Relaxed surfaces of La2NiOsO6 (P21/c)

Miller indices refer to the conventional cell with roughly a = 5.6 Å, b = 5.6 Å, c = 9.7 Å, beta = 125.4°. A slab's termination, or an adsorbate's site, needn't be the most stable one. Unless it was free, the lattice is the bulk crystal's, which may come from another functional.

A (011) slab (12 La, 6 Ni, 36 O and 6 Os atoms, net moment 2 μB), relaxed in r2SCAN with the first 22 atoms held:
60
Lattice="5.6248 0 0 0.0108 9.6579 0 0 0 29.2994" pbc="T T F"
Ni 2.818 1.609 12.373
Ni 0.011 6.438 12.373
O 1.152 0.612 13.101
La 2.778 8.22 13.245
O 2.333 3.24 13.513
O 5.151 8.056 13.532
O 4.483 5.197 13.565
O 1.677 6.083 13.556
La 5.585 3.024 13.763
O 3.971 0.898 13.94
Os 2.823 4.828 14.65
Os 0.016 9.657 14.65
O 1.676 8.757 15.359
La 0.062 6.631 15.536
O 3.97 3.572 15.744
O 1.164 4.459 15.734
O 0.495 1.599 15.768
O 3.313 6.415 15.786
La 2.869 1.436 16.055
O 4.494 9.043 16.198
Ni 0.011 3.217 16.926
Ni 2.829 8.046 16.926
Ni 0.267 9.517 8.461
O 1.039 3.788 8.628
La 2.746 2.1 8.727
O 2.083 9.425 8.755
O 2.271 6.557 8.941
O 4.537 8.266 8.946
O 5.034 1.508 9.033
La 5.603 6.068 9.207
O 3.96 4.089 9.426
Os 2.857 8.053 9.913
Os 5.595 3.148 10.094
O 1.698 2.251 10.786
La 5.598 0.136 11.129
O 1.221 7.706 11.127
O 0.47 4.819 11.204
O 3.923 6.819 11.167
O 3.291 9.543 11.278
La 2.846 4.688 11.473
O 4.493 2.556 11.681
O 1.185 6.952 17.662
La 2.713 4.992 17.752
O 2.393 9.657 18.049
O 4.527 1.988 18.146
O 1.697 2.873 18.1
O 5.073 4.757 18.212
La 0.017 9.454 18.359
O 4.017 7.36 18.497
Os 2.873 1.584 19.253
Os 5.626 6.369 19.271
La 0.11 3.144 20.053
O 1.455 5.182 20.052
O 4.052 0.322 20.226
O 1.281 1.127 20.195
O 0.634 7.925 20.201
La 2.939 8.082 20.434
O 3.391 2.995 20.565
O 4.403 5.984 20.812
Ni 3.078 4.777 20.851

A (111) slab (16 La, 8 Ni, 48 O and 8 Os atoms), relaxed in r2SCAN:
80
Lattice="7.9208 0 0 -0.0602 11.1709 0 0 0 27.2677" pbc="T T F"
O 3.784 9.893 8.125
O 4.277 7.083 8.217
O 0.145 9.415 8.448
O 3.867 1.73 8.516
La 5.96 8.768 8.993
O 5.977 0.114 9.067
La 2.096 8.542 9.207
Os 4.065 0.039 9.443
O 6.038 5.132 9.37
Os 4.135 5.769 9.469
Ni -0.033 11.031 9.546
O 2.025 6.179 9.587
La 5.81 2.712 9.691
Ni 0.04 5.715 9.687
La 2.086 2.594 9.789
O 2.116 0.042 9.942
O 7.828 1.699 10.316
O 7.353 7.351 10.529
O 3.779 4.042 10.56
O 4.336 9.606 10.662
O 0.498 4.289 10.878
O 4.408 1.246 11.076
O 4.102 6.652 11.217
O 7.455 10.087 11.216
O 1.848 8.39 11.678
Os 0.056 2.789 12.132
O 5.996 3.369 12.145
La 2.093 5.727 12.102
La 6.118 5.78 12.123
O 2.064 2.284 12.22
Os 7.826 8.396 12.192
Ni 4.035 2.839 12.269
Ni 3.862 8.417 12.251
La 1.609 11.057 12.392
La 5.612 10.973 12.514
O 5.88 8.382 12.774
O 7.519 1.189 13.307
O 0.306 6.762 13.321
O 3.623 4.467 13.429
O 3.488 10.028 13.462
O 0.378 3.948 13.806
O 0.244 9.509 13.838
O 3.56 7.214 13.947
O 4.329 1.616 13.961
O 5.908 5.594 14.494
La 6.175 3.003 14.754
La 2.258 2.92 14.876
O 1.862 0.522 15.048
Ni 0.005 5.56 15.017
Ni 7.752 11.137 14.998
Os 3.87 0.016 15.136
Os 3.961 5.58 15.076
La 5.669 8.197 15.145
O 5.791 10.608 15.123
La 1.773 8.249 15.166
O 2.019 5.586 15.589
O 4.332 3.89 16.052
O 7.685 7.324 16.05
O 7.439 1.559 16.192
O 3.369 9.687 16.389
O 7.451 4.37 16.606
O 4.434 6.626 16.739
O 0.088 9.934 16.708
O 4.02 1.107 16.951
O 1.81 2.763 17.326
La 1.84 0.211 17.478
La 6.038 0.093 17.576
Ni 3.826 8.261 17.58
Ni 3.9 2.945 17.721
O 1.841 7.798 17.68
Os 7.783 2.767 17.825
Os 7.652 8.207 17.798
O 5.749 8.844 17.897
La 1.771 5.434 18.06
O 5.87 2.691 18.2
La 5.827 5.208 18.275
O 0.059 1.075 18.751
O 3.721 4.561 18.819
O 0.082 4.083 19.143
O 7.51 6.893 19.051

A (11-3) slab (16 La, 8 Ni, 48 O and 8 Os atoms), relaxed in r2SCAN:
80
Lattice="7.9208 0 0 0.0755 11.1817 0 0 0 26.3941" pbc="T T F"
O 0.201 8.717 7.067
O 0.16 4.544 8.01
O 4.154 6.492 8.007
O 3.786 0.879 8.239
O 5.973 2.915 8.708
Os 0.075 8.511 8.737
Os 7.889 2.871 8.935
La 2.152 5.634 8.869
La 6.034 5.584 8.912
Ni 4.108 8.157 9.021
O 6.053 8.838 9.043
O 2.03 8.061 9.11
La 1.983 11.162 9.126
La 5.656 0.04 9.229
Ni 3.984 2.621 9.153
O 1.932 2.846 9.334
O 7.762 1.098 9.871
O 4.203 4.477 10.117
O 7.651 6.93 10.167
O 3.735 9.981 10.22
O 0.335 9.464 10.619
O 7.665 3.992 10.74
O 4.369 7.229 10.728
O 4.343 1.689 10.841
O 2.041 5.627 11.266
O 2.028 0.508 11.612
La 2.177 8.254 11.621
Ni 0.052 0.021 11.737
La 6.283 8.297 11.684
Os 3.959 0.023 11.835
La 1.778 2.956 11.821
Ni 0.05 5.647 11.815
Os 3.989 5.589 11.788
O 6.022 10.744 11.848
La 5.828 3.08 12.016
O 5.966 5.632 12.273
O 7.678 1.738 12.872
O 3.632 3.981 12.966
O 0.412 7.331 12.973
O 3.685 9.595 12.955
O 0.445 4.445 13.44
O 3.718 6.709 13.421
O 0.498 10.058 13.428
O 4.297 1.12 13.523
O 6.085 8.408 14.121
La 6.223 10.96 14.378
O 6.029 3.296 14.546
Os 0.096 2.835 14.56
Ni 4.08 8.393 14.579
Os 0.141 8.451 14.606
La 2.352 11.084 14.574
Ni 4.003 2.837 14.657
La 5.767 5.743 14.71
O 2.027 2.35 14.782
La 1.953 5.785 14.773
O 2.089 8.413 15.128
O 7.633 1.169 15.553
O 7.682 6.811 15.666
O 4.386 10.048 15.654
O 3.795 4.576 15.775
O 0.395 4.059 16.174
O 4.4 7.11 16.227
O 7.847 9.562 16.278
O 4.214 1.76 16.523
O 2.123 0.012 17.06
Ni 0.071 0.237 17.241
La 6.32 2.818 17.165
La 2.147 2.878 17.268
O 2.1 5.978 17.284
O 5.998 5.202 17.351
Ni 7.943 5.883 17.373
La 1.978 8.406 17.525
La 6.017 8.456 17.482
Os 4.162 11.169 17.459
Os 4.055 5.528 17.657
O 6.078 11.125 17.686
O 0.269 1.979 18.155
O 7.897 7.547 18.387
O 3.97 9.496 18.384
O 3.929 5.323 19.327

A (12-1) slab (20 La, 10 Ni, 60 O and 10 Os atoms, net moment 2 μB), relaxed in r2SCAN with the first 34 atoms held:
100
Lattice="7.8851 0 0 -0.0154 12.556 0 0 0 28.0747" pbc="T T F"
O 1.941 8.366 12
O 0.311 10.773 12.021
La 5.923 2.618 12.08
O 3.535 10.809 12.082
O 3.612 4.04 12.246
O 0.388 4.067 12.312
O 1.99 0.442 12.817
La 1.977 6.094 12.76
Ni 0 0 13.023
Os 3.943 0 13.023
O 5.88 12.114 13.229
La 5.893 6.462 13.286
O 7.482 8.489 13.733
O 4.258 8.516 13.799
O 4.335 1.747 13.963
O 7.558 1.783 14.025
O 5.928 4.19 14.045
La 1.946 9.939 13.966
Os -0.004 3.758 14.272
Ni 3.939 3.758 14.272
O 1.949 3.327 14.499
O 0.319 5.734 14.519
O 3.543 5.77 14.581
La 5.916 10.134 14.578
O 3.604 11.557 14.745
O 0.38 11.584 14.811
La 1.985 1.054 15.258
O 1.982 7.958 15.315
Ni -0.008 7.517 15.521
Os 3.935 7.517 15.521
O 5.888 7.075 15.727
La 5.9 1.423 15.784
O 7.489 3.449 16.232
O 4.265 3.476 16.298
O 1.938 10.137 8.119
La 5.909 4.184 8.365
Os 3.822 10.149 8.521
Ni -0.009 10.246 8.485
O 5.891 1.782 8.683
O 4.28 5.947 8.662
O 7.501 6.046 8.655
O 5.79 9.85 8.668
La 1.869 7.201 8.898
O 4.073 12.026 8.866
O 7.57 11.987 9.212
Ni 3.968 1.377 9.28
Os 7.673 1.444 9.343
O 0.12 3.309 9.334
O 1.858 1.151 9.632
O 3.712 3.33 9.558
La 5.933 7.623 9.592
O 3.642 8.539 9.596
O 0.32 8.87 9.799
O 1.977 5.503 10.395
La 1.883 11.545 10.389
Os 3.962 5.016 10.463
Ni 7.876 5.071 10.455
O 5.931 4.584 10.698
La 5.802 11.473 10.717
O 4.313 0.996 11.271
O 7.624 1.044 11.27
La 2 2.527 11.489
O 4.31 6.701 11.482
O 7.553 6.793 11.562
O 5.909 9.199 11.591
Ni 3.905 8.725 11.723
Os 7.87 8.773 11.776
La 1.971 4.858 16.39
O 4.361 9.258 16.491
O 7.491 9.326 16.547
O 5.914 11.765 16.609
Ni 3.943 11.288 16.833
Os 7.859 11.272 16.807
O 0.339 0.695 17.024
O 1.937 10.846 17.046
O 3.571 0.781 17.091
La 5.864 5.031 17.104
O 3.583 6.424 17.176
O 0.413 6.502 17.275
O 1.952 2.892 17.747
La 2.146 8.598 17.892
O 5.88 2.092 18.121
Os 3.898 2.522 18.058
Ni 7.87 2.489 18.058
La 5.858 9.007 18.475
O 7.475 11.104 18.793
O 4.127 4.26 18.948
O 4.244 11.139 18.855
La 1.887 12.467 18.918
O 7.743 4.334 19.036
O 6.062 6.561 18.958
Os 0.123 6.295 19.124
Ni 3.862 6.288 19.137
La 5.792 0.145 19.312
O 3.841 8.195 19.313
O 0.247 8.158 19.441
O 1.933 5.88 19.663
O 3.571 1.494 19.792
O 0.501 1.552 19.813
La 1.94 3.421 20.052

A (011) slab (12 La, 6 Ni, 36 O and 6 Os atoms), relaxed in r2SCAN with the first 20 atoms held:
60
Lattice="5.6248 0 0 0.0108 9.6579 0 0 0 28.5714" pbc="T T F"
Ni 0 0 12.373
Ni 2.818 4.829 12.373
O 1.152 3.832 13.101
La 2.767 1.782 13.245
O 5.14 1.618 13.532
O 2.333 6.46 13.513
O 4.483 8.417 13.565
O 1.677 9.304 13.556
La 5.585 6.244 13.763
O 3.971 4.119 13.94
Os 0.005 3.219 14.65
Os 2.823 8.048 14.65
O 1.665 2.319 15.359
La 0.051 0.193 15.536
O 3.97 6.792 15.744
O 1.164 7.679 15.734
O 0.495 4.819 15.768
O 3.313 9.635 15.786
La 2.869 4.656 16.055
O 4.484 2.606 16.198
Ni 5.577 3.152 8.196
Ni 2.489 8.366 8.442
O 1.092 7.131 8.501
O 2.047 0.441 8.562
O 4.356 1.944 8.786
La 2.675 5.216 8.844
O 1.655 3.129 8.916
O 4.98 4.827 8.939
O 3.868 7.414 9.299
La 5.42 9.497 9.312
Os 2.716 1.695 9.904
Os 5.595 6.478 10.028
O 1.647 5.567 10.854
O 3.857 0.372 11.139
O 1.068 1.288 11.075
La 0.007 3.463 11.067
O 3.277 3.139 11.248
O 0.512 8.098 11.172
O 4.479 5.813 11.624
La 2.872 7.884 11.578
Ni 2.8 1.617 16.921
Ni 0.019 6.417 16.943
O 1.18 0.565 17.643
La 2.783 8.142 17.819
O 2.284 3.3 17.987
O 1.702 6.055 18.093
O 5.159 7.987 18.142
O 4.421 5.205 18.16
La 5.558 3.107 18.41
O 4.02 0.93 18.468
Os 0.059 9.628 19.206
Os 2.759 4.783 19.327
O 1.591 8.692 19.89
La 5.587 6.594 20.114
O 0.602 1.539 20.178
O 3.763 3.418 20.235
O 1.084 4.511 20.193
O 3.303 6.262 20.361
La 2.916 1.233 20.48
O 4.528 9.029 20.597

A (10-1) slab (8 La, 4 Ni, 24 O and 4 Os atoms, net moment 4 μB), relaxed in r2SCAN:
40
Lattice="5.5768 0 0 0 7.8851 0 0 0 26.3819" pbc="T T F"
O 1.124 7.753 8.005
O 0.923 4.049 8.069
O 2.85 1.936 8.612
Os 2.79 0.032 8.946
La 0.237 2.014 8.9
La 5.507 5.874 8.896
Ni 2.615 3.909 9.08
O 2.946 5.945 9.275
O 4.421 0.306 10.066
O 4.424 3.637 10.141
O 1.648 0.287 10.698
O 1.616 3.535 10.739
O 0.087 5.879 11.25
La 3.108 1.937 11.725
Os 5.558 3.941 11.798
La 2.535 5.903 11.782
Ni 0.011 7.876 11.79
O 5.512 1.977 12.297
O 3.973 4.368 12.946
O 3.884 7.52 12.929
O 1.185 7.44 13.436
O 1.096 4.288 13.453
O 2.724 1.946 14.085
Ni 2.799 3.933 14.592
La 5.323 5.905 14.6
Os 2.77 7.867 14.584
La 0.32 1.986 14.657
O 2.875 5.93 15.132
O 4.404 0.388 15.643
O 4.437 3.636 15.684
O 1.635 0.286 16.241
O 1.633 3.618 16.316
O 0.158 5.863 17.107
Ni 5.404 0.014 17.302
Os 0.002 3.891 17.436
La 3.026 1.909 17.482
La 2.719 5.935 17.486
O 0.062 1.987 17.77
O 3.711 7.76 18.313
O 3.913 4.056 18.377

A (10-2) slab (12 La, 6 Ni, 36 O and 6 Os atoms), relaxed in r2SCAN:
60
Lattice="5.5768 0 0 0 9.692 0 0 0 29.3685" pbc="T T F"
Ni 5.391 9.477 8.409
O 3.713 8.865 8.471
O 4.528 3.835 8.695
La 5.165 6.207 9.009
O 1.032 8.183 8.983
La 3.026 1.885 9.092
O 1.674 3.67 9.2
O 0.424 1.317 9.257
O 2.849 6.233 9.341
Os 2.759 8.078 9.991
Os 0.044 3.107 10.114
O 2.791 0.236 10.831
O 5.533 4.994 10.922
O 4.424 7.662 11.132
O 3.886 2.793 11.229
La 2.515 4.832 11.23
La 0.361 9.563 11.356
O 1.725 7.356 11.618
O 1.074 2.431 11.704
Ni 2.779 1.56 12.422
Ni 0.029 6.414 12.394
O 4.48 0.61 13.151
O 3.902 5.509 13.155
O 1.637 0.251 13.543
La 5.256 3.232 13.494
O 1.186 5.137 13.516
La 3.125 8.039 13.488
O 5.571 7.758 13.922
O 2.82 2.905 13.969
Os 2.795 4.791 14.673
Os 0.006 9.627 14.695
O 0.031 1.821 15.4
O 2.782 6.66 15.447
O 4.425 4.475 15.826
La 2.467 1.494 15.874
La 0.337 6.379 15.88
O 3.974 9.281 15.853
O 1.691 4.116 16.218
O 1.113 8.909 16.213
Ni 5.567 3.166 16.947
Ni 2.817 8.004 16.975
O 3.862 2.295 17.664
O 4.514 7.062 17.75
La 3.149 4.855 18.012
O 1.098 1.933 18.14
La 5.303 9.586 18.139
O 1.636 6.757 18.237
O 2.745 9.424 18.447
O 0.003 4.49 18.537
Os 2.832 1.62 19.254
Os 5.547 6.34 19.377
O 0.061 8.186 20.027
O 3.213 3.409 20.111
O 4.462 1.056 20.168
La 0.238 2.841 20.277
O 3.821 6.235 20.386
La 2.376 8.211 20.359
O 1.74 0.891 20.674
O 0.924 5.553 20.897
Ni 2.603 4.941 20.959

A (013) slab (20 La, 10 Ni, 60 O and 10 Os atoms), relaxed in r2SCAN with the first 37 atoms held:
100
Lattice="5.6248 0 0 0.0108 18.4955 0 0 0 27.4147" pbc="T T F"
O 4.473 2.068 11.577
Ni 2.807 0.841 11.72
Ni 5.625 10.089 11.72
O 1.152 18.111 11.863
O 4.472 8.422 12.147
La 0.051 13.745 12.191
O 0.485 4.206 12.293
O 3.302 13.434 12.302
La 2.858 3.923 12.462
O 1.666 9.199 12.575
O 3.971 17.947 12.735
Os 2.812 7.567 12.909
Os 5.63 16.815 12.909
O 1.665 15.682 13.083
O 3.959 5.935 13.243
La 2.767 11.211 13.356
O 2.322 1.7 13.516
O 5.14 10.927 13.525
La 5.574 1.389 13.627
O 1.153 6.712 13.672
O 4.484 15.519 13.955
Ni 5.625 5.045 14.098
Ni 2.818 14.292 14.098
O 1.152 13.066 14.241
O 4.472 3.378 14.524
La 0.051 8.7 14.569
O 3.302 8.389 14.68
O 0.495 17.657 14.67
La 2.869 17.374 14.84
O 1.666 4.154 14.953
O 3.971 12.902 15.112
Os 2.812 2.522 15.287
Os 5.63 11.77 15.287
O 1.665 10.638 15.461
O 3.959 0.891 15.621
La 2.767 6.167 15.734
O 2.333 15.151 15.893
O 1.039 16.131 7.937
O 1.542 0.436 7.985
O 3.963 6.699 8.233
O 4.165 9.528 8.209
Os 2.346 17.284 8.319
Os 5.149 8 8.569
O 3.846 16.31 8.673
La 2.733 2.453 8.793
O 5.024 2.361 8.854
O 1.104 7.131 8.892
O 2.193 11.78 8.891
La 5.421 11.579 9.006
Ni 5.554 15.197 9.27
Ni 2.647 5.837 9.393
O 1.32 4.378 9.482
O 3.266 0.102 9.81
O 0.449 9.443 9.808
O 4.49 13.577 9.812
La 5.556 0.215 9.893
La 2.677 9.147 10.149
O 1.54 14.32 10.24
O 3.966 4.518 10.332
Os 5.615 3.356 10.481
Os 2.743 12.688 10.45
O 1.578 2.116 10.751
O 3.928 11.026 10.931
La 2.833 16.126 11.089
O 5.209 16.092 11.078
O 2.343 6.735 11.166
La 5.558 6.356 11.268
O 1.123 11.765 11.343
O 5.144 5.781 15.987
La 5.611 14.857 15.969
O 1.171 1.653 16.063
O 4.454 10.485 16.308
Ni 5.564 0.01 16.474
Ni 2.751 9.284 16.456
O 1.098 7.996 16.69
O 4.397 16.81 16.865
O 3.465 3.305 17.007
O 0.583 12.59 17.049
La 0.186 3.579 17.122
O 1.571 17.544 17.216
La 2.961 12.284 17.321
O 3.918 7.892 17.374
Os 5.515 6.736 17.743
Os 2.735 15.957 17.743
O 1.668 5.689 17.903
O 3.922 14.369 17.956
La 2.747 1.002 18.067
O 5.109 0.675 18.349
La 5.581 10.038 18.34
O 2.336 9.942 18.362
O 0.988 15.094 18.436
Ni 2.87 4.288 18.563
O 4.355 5.545 18.734
Ni 5.509 13.468 18.693
O 1.666 2.879 18.877
La 2.519 7.609 19.137
O 4.584 11.911 19.13
La 5.419 17.041 19.055
O 3.026 17.061 19.326
O 0.214 7.921 19.403

A (21-1) slab (20 La, 10 Ni, 60 O and 10 Os atoms), relaxed in r2SCAN with the first 34 atoms held:
100
Lattice="9.658 0 0 3.2112 10.6996 0 0 0 27.263" pbc="T T F"
Ni 0 0 11.573
Ni 1.606 5.35 11.573
O 1.618 1.241 11.767
O 3.237 6.575 11.757
O 6.79 3.742 11.927
O 4.454 9.081 11.927
La 8.216 6.116 11.99
O 8.752 8.495 12.162
La 6.244 1.208 12.262
O 2.604 3.856 12.607
Os 3.219 1.937 12.769
Os 4.824 7.286 12.769
O 3.833 0.017 12.932
La 9.851 2.666 13.277
O 10.555 6.078 13.377
La 11.09 8.456 13.549
O 9.306 0.132 13.612
O 5.195 5.492 13.612
O 4.82 2.632 13.772
O 6.412 7.997 13.782
Ni 6.438 3.873 13.966
Ni 8.043 9.223 13.966
O 8.056 5.115 14.161
O 9.674 10.449 14.151
O 7.68 2.254 14.32
O 3.57 7.615 14.321
La 4.996 9.99 14.383
O 2.321 1.668 14.555
La 3.024 5.081 14.656
O 9.042 7.729 15.001
Os 8.051 0.46 15.163
Os 9.657 5.81 15.163
O 10.271 3.89 15.325
La 6.631 6.539 15.67
O 5.752 8.112 7.827
O 2.415 6.362 8.055
O 5.261 5.511 8.192
O 3.658 3.041 8.34
Os 3.636 4.947 8.393
Os 5.166 9.668 8.424
La 9.818 5.694 8.649
O 10.747 9.086 8.704
O 9.291 3.158 8.752
La 7.86 0.718 8.888
Ni 6.546 6.775 9.025
O 3.101 0.386 9.142
Ni 4.688 1.652 9.296
O 3.648 10.655 9.323
O 6.451 2.597 9.377
O 8.193 7.897 9.373
La 1.667 2.259 9.649
O 2.214 4.595 9.749
O 7.746 5.26 9.656
La 2.96 8.045 9.809
O 5.834 0.003 10.173
Os 8.014 3.399 10.301
Os 9.659 8.771 10.334
O 10.315 6.843 10.57
La 6.746 9.44 10.921
O 8.428 1.569 11.141
O 4.159 2.264 11.066
O 6.011 6.93 11.126
La 4.702 4.612 11.204
O 9.614 4.104 11.35
O 11.255 9.478 11.39
O 7.234 9.921 15.781
La 4.682 1.547 15.88
O 11.564 9.399 15.948
O 6.137 4.013 16.032
O 11.272 6.517 16.117
O 9.556 1.214 16.167
Ni 1.605 2.471 16.357
Ni 3.217 7.828 16.352
O 3.38 3.612 16.543
O 6.845 0.882 16.589
O 4.731 9.145 16.593
O 4.478 6.21 16.715
O 8.745 5.544 16.939
La 8.232 3.164 17.091
O 2.591 0.977 17.354
La 9.543 8.74 17.48
Os 4.91 4.406 17.594
Os 6.345 9.796 17.592
O 6.905 7.874 17.754
O 5.248 2.496 18.207
O 1.166 3.243 18.212
La 11.154 5.622 18.287
O 2.797 7.843 18.323
La 12.703 10.526 18.253
O 7.948 10.448 18.398
Ni 7.908 6.322 18.537
Ni 6.541 0.946 18.562
O 6.348 5.22 18.6
O 8.262 1.825 18.822
O 10.654 9.983 18.92
La 4.794 7.224 18.979
La 3.124 2.468 19.094
O 9.531 7 19.087
O 3.612 4.856 19.176
O 5.236 9.655 19.187

A (100) slab (12 La, 6 Ni, 36 O and 6 Os atoms), relaxed in r2SCAN:
60
Lattice="5.5768 0 0 0 9.6795 0 0 0 29.3863" pbc="T T F"
Ni 5.45 9.504 8.346
O 0.307 7.747 8.471
O 2.726 2.929 8.721
O 3.678 0.127 8.93
La 2.791 7.556 8.904
O 4.415 5.442 9.105
La 0.331 3.417 9.151
O 0.922 0.993 9.322
O 1.62 5.49 9.415
Os 2.74 1.59 10.016
Os 0.082 6.54 10.094
O 4.438 2.531 10.807
O 3.973 7.511 10.839
O 1.655 2.858 11.249
La 3.101 4.753 11.201
O 1.163 7.742 11.227
La 5.271 0.054 11.285
O 2.808 0.356 11.644
O 5.535 5.172 11.613
Ni 5.576 3.263 12.409
Ni 2.792 8.133 12.388
O 2.769 6.197 13.129
O 0.025 1.376 13.213
O 3.885 3.662 13.505
O 4.487 8.514 13.538
La 2.482 1.675 13.594
La 0.313 6.504 13.576
O 1.164 3.921 13.972
O 1.617 8.745 13.998
Os 0.003 0.041 14.727
Os 2.791 4.906 14.659
O 3.952 1.027 15.414
O 4.406 5.881 15.389
La 5.27 3.272 15.792
O 1.699 6.113 15.849
La 3.101 8.123 15.81
O 1.096 1.285 15.882
O 2.814 3.572 16.173
O 5.557 8.429 16.257
Ni 2.787 1.684 16.978
Ni 0.004 6.493 16.998
O 0.019 4.591 17.742
O 2.747 9.455 17.773
O 4.443 2.089 18.137
La 2.483 4.893 18.101
La 0.312 0.194 18.185
O 3.952 6.884 18.159
O 1.184 7.116 18.547
O 1.649 2.416 18.58
Os 2.87 8.087 19.293
Os 5.528 3.357 19.371
O 4.408 9.137 19.972
O 3.711 3.955 20.064
La 3.119 1.53 20.235
O 1.627 9.185 20.281
O 0.89 4.821 20.456
La 0.002 7.071 20.482
O 5.515 2.018 20.665
O 3.095 6.88 20.915
Ni 2.661 5.123 21.04

A (021) slab (16 La, 8 Ni, 48 O and 8 Os atoms, net moment 2 μB), relaxed in r2SCAN with the first 32 atoms held:
80
Lattice="5.6248 0 0 0.0216 16.7273 0 0 0 26.9462" pbc="T T F"
Os 0.005 3.717 11.41
Ni 2.829 12.081 11.41
O 3.97 7.453 11.49
O 4.494 15.857 11.58
O 0.495 5.561 12.05
O 2.344 13.961 12.063
O 1.665 3.044 12.337
La 2.869 5.482 12.371
O 1.163 11.319 12.382
La 5.595 13.821 12.362
Ni 0.011 7.434 12.724
Os 2.834 15.798 12.724
La 0.051 1.047 13.087
O 4.484 3.548 13.067
La 2.778 9.386 13.078
O 3.981 11.824 13.111
O 3.302 0.907 13.386
O 5.151 9.307 13.398
O 1.174 15.738 13.868
Ni 2.818 2.787 14.039
O 1.677 7.415 13.959
Os 0.016 11.151 14.039
O 3.981 14.887 14.119
O 4.483 6.564 14.209
O 2.333 4.668 14.692
O 0.506 12.995 14.679
O 1.152 2.026 15.011
La 5.585 4.527 14.991
O 1.676 10.478 14.966
La 2.88 12.916 15
Os 2.823 6.504 15.353
Ni 0.022 14.868 15.353
O 3.906 13.576 7.912
La 2.977 11.28 8.146
O 5.279 11.318 8.199
O 1.816 9.35 8.739
Os 5.579 13.177 8.726
O 3.643 0.211 9.126
O 4.55 8.482 9.051
O 2.435 6.663 9.185
O 0.422 14.965 9.332
Ni 2.435 4.821 9.517
O 1.634 12.44 9.638
O 1.069 3.686 9.734
La 2.845 14.91 9.682
La 5.571 6.468 9.788
Os 2.878 8.345 9.971
Ni 5.384 16.689 10.059
La 2.794 1.898 10.408
O 4.095 4.605 10.409
La 0.123 10.294 10.393
O 4.452 12.759 10.477
O 3.323 10.193 10.73
O 5.1 1.836 10.875
O 1.222 8.242 11.187
O 1.652 16.711 11.307
O 3.996 2.532 15.72
O 4.469 10.974 15.717
La 2.828 16.718 15.68
La 0.084 8.561 15.799
O 3.292 8.295 15.998
O 5.209 16.719 16.04
O 1.108 6.462 16.467
O 1.742 14.721 16.524
Ni 2.66 10.15 16.609
Os 0.072 1.832 16.7
O 3.881 5.442 16.831
O 4.5 14.109 16.906
O 2.453 12.261 17.236
O 0.604 3.722 17.403
O 0.951 9.854 17.517
O 1.712 1.067 17.578
La 2.915 3.214 17.595
Ni 5.595 5.519 17.579
La 0.145 12.012 17.559
O 4.576 1.562 18.219
Os 2.838 14.097 18.201
La 0.163 15.838 18.255
O 1.125 13.788 18.991
O 3.865 14.743 19.448

A (010) slab (8 La, 4 Ni, 24 O and 4 Os atoms, net moment 4 μB), relaxed in r2SCAN:
40
Lattice="5.6248 0 0 0.0108 7.8851 0 0 0 26.3453" pbc="T T F"
O 3.951 4.118 7.996
O 3.744 7.787 8.11
La 2.953 1.944 8.767
Os 5.618 4.02 8.919
O 0.459 5.898 8.855
O 5.332 2.038 9.05
Ni 5.463 7.781 9.052
La 2.889 5.971 9.196
O 1.632 3.657 10.02
O 1.644 0.352 10.125
O 4.475 4.299 10.687
O 4.542 7.541 10.779
La 0.097 1.957 11.481
O 3.286 1.936 11.668
O 2.337 5.927 11.748
Os 2.827 7.861 11.749
Ni 2.827 3.967 11.757
La 5.606 5.853 12.142
O 1.159 0.287 12.865
O 1.142 3.555 12.939
O 3.96 7.498 13.406
O 3.976 4.23 13.48
La 2.788 1.91 14.203
Ni 0.009 0.024 14.588
O 5.144 1.984 14.597
Os 0.009 3.919 14.596
O 0.479 5.879 14.677
La 2.915 5.899 14.864
O 1.724 3.599 15.566
O 1.657 0.356 15.658
O 4.462 4.294 16.22
O 4.45 7.6 16.325
La 0.072 2.028 17.149
Ni 2.645 3.838 17.294
O 2.525 5.981 17.295
Os 2.8 0.077 17.426
O 3.266 1.955 17.491
La 0.146 5.886 17.579
O 0.927 3.844 18.235
O 1.133 0.176 18.349
